Relaxed crystal structures

Rb2Au3In (Pmma), relaxed in r2SCAN:
{"group": "Pmma", "cell": {"a": 5.63, "b": 6.806, "c": 9.071}, "sites": [["Rb", "2e", 0.25, 0, 0.3734], ["Rb", "2f", 0.25, 0.5, 0.1312], ["Au", "2a", 0, 0, 0], ["Au", "4k", 0.25, 0.2098, 0.7806], ["In", "2f", 0.25, 0.5, 0.5776]]}

InSn2Te3 (P-3m1), relaxed in r2SCAN:
{"group": "P-3m1", "cell": {"a": 4.461, "c": 10.969}, "sites": [["In", "1a", 0, 0, 0], ["Sn", "2d", "1/3", "2/3", 0.3308], ["Te", "1b", 0, 0, 0.5], ["Te", "2d", "1/3", "2/3", 0.8346]]}

InSn2Te3 (P-3m1), relaxed in PBEsol:
{"group": "P-3m1", "cell": {"a": 4.406, "c": 10.845}, "sites": [["In", "1a", 0, 0, 0], ["Sn", "2d", "1/3", "2/3", 0.331], ["Te", "1b", 0, 0, 0.5], ["Te", "2d", "1/3", "2/3", 0.8348]]}

Y2Rh3In (P-3m1), relaxed in r2SCAN:
{"group": "P-3m1", "cell": {"a": 4.728, "c": 11.545}, "sites": [["Y", "1a", 0, 0, 0], ["Y", "1b", 0, 0, 0.5], ["Y", "2d", "1/3", "2/3", 0.1788], ["Rh", "2c", 0, 0, 0.2527], ["Rh", "2d", "1/3", "2/3", 0.4208], ["Rh", "2d", "1/3", "2/3", 0.9141], ["In", "2d", "1/3", "2/3", 0.6646]]}

Rb2Cd3In (Pmma), relaxed in r2SCAN:
{"group": "Pmma", "cell": {"a": 6.103, "b": 7.056, "c": 9.585}, "sites": [["Rb", "2e", 0.25, 0, 0.3874], ["Rb", "2f", 0.25, 0.5, 0.153], ["Cd", "2a", 0, 0, 0], ["Cd", "4k", 0.25, 0.2129, 0.7868], ["In", "2f", 0.25, 0.5, 0.5704]]}

InGa2Sb3 (Cc), relaxed in r2SCAN:
{"group": "Cc", "cell": {"a": 7.676, "b": 13.314, "c": 7.669, "beta": 109.33}, "sites": [["In", "4a", 0, 0.0856, 0], ["Ga", "4a", 0.0001, 0.417, 0.0001], ["Ga", "4a", 0.4996, 0.2463, 0.9996], ["Sb", "4a", 0.3652, 0.4082, 0.1122], ["Sb", "4a", 0.3687, 0.2412, 0.6297], ["Sb", "4a", 0.3898, 0.082, 0.1315]]}

K3InSb2 (Ibam), relaxed in r2SCAN:
{"group": "Ibam", "cell": {"a": 8.422, "b": 15.345, "c": 7.451}, "sites": [["K", "4a", 0, 0, 0.25], ["K", "8j", 0.1943, 0.3233, 0], ["In", "4b", 0.5, 0, 0.25], ["Sb", "8j", 0.1964, 0.5996, 0]]}

Rb3InBi2 (Ibam), relaxed in r2SCAN:
{"group": "Ibam", "cell": {"a": 8.998, "b": 15.948, "c": 7.781}, "sites": [["Rb", "4a", 0, 0, 0.25], ["Rb", "8j", 0.1948, 0.3262, 0], ["In", "4b", 0.5, 0, 0.25], ["Bi", "8j", 0.1903, 0.5965, 0]]}

Sr2InAl3 (Cm), relaxed in r2SCAN:
{"group": "Cm", "cell": {"a": 11.321, "b": 4.865, "c": 7.996, "beta": 134.38}, "sites": [["Sr", "2a", 0, 0, 0], ["Sr", "2a", 0.0962, 0, 0.5968], ["In", "2a", 0.3888, 0, 0.5771], ["Al", "2a", 0.388, 0, 0.2001], ["Al", "2a", 0.7017, 0, 0.3827], ["Al", "2a", 0.7169, 0, 0.0422]]}

Rb2Ag3In (Pmma), relaxed in r2SCAN:
{"group": "Pmma", "cell": {"a": 5.73, "b": 6.793, "c": 9.265}, "sites": [["Rb", "2e", 0.25, 0, 0.3773], ["Rb", "2f", 0.25, 0.5, 0.1406], ["Ag", "2a", 0, 0, 0], ["Ag", "4k", 0.25, 0.2068, 0.7876], ["In", "2f", 0.25, 0.5, 0.5799]]}

Ca2Rh3In (R-3m), relaxed in r2SCAN:
{"group": "R-3m", "cell": {"a": 5.566, "c": 12.832}, "sites": [["Ca", "6c", 0, 0, 0.3759], ["Rh", "9d", 0.5, 0, 0.5], ["In", "3a", 0, 0, 0]]}

Y2Rh3In (R-3m), relaxed in r2SCAN:
{"group": "R-3m", "cell": {"a": 5.65, "c": 12.419}, "sites": [["Y", "6c", 0, 0, 0.3705], ["Rh", "9d", 0.5, 0, 0.5], ["In", "3a", 0, 0, 0]]}

Zr3InH2 (Ama2), relaxed in r2SCAN:
{"group": "Ama2", "cell": {"a": 5.781, "b": 8.176, "c": 8.154}, "sites": [["Zr", "4a", 0, 0, 0], ["Zr", "4b", 0.25, 0.1222, 0.3663], ["Zr", "4b", 0.25, 0.3731, 0.1188], ["In", "4b", 0.25, 0.2494, 0.7449], ["H", "4a", 0, 0, 0.4939], ["H", "4b", 0.25, 0.3735, 0.3712]]}

Zr3InH2 (P4/mmm), relaxed in r2SCAN:
{"group": "P4/mmm", "cell": {"a": 4.313, "c": 4.974}, "sites": [["In", "1a", 0, 0, 0], ["Zr", "1c", 0.5, 0.5, 0], ["Zr", "2e", 0, 0.5, 0.5], ["H", "1d", 0.5, 0.5, 0.5], ["H", "1b", 0, 0, 0.5]]}
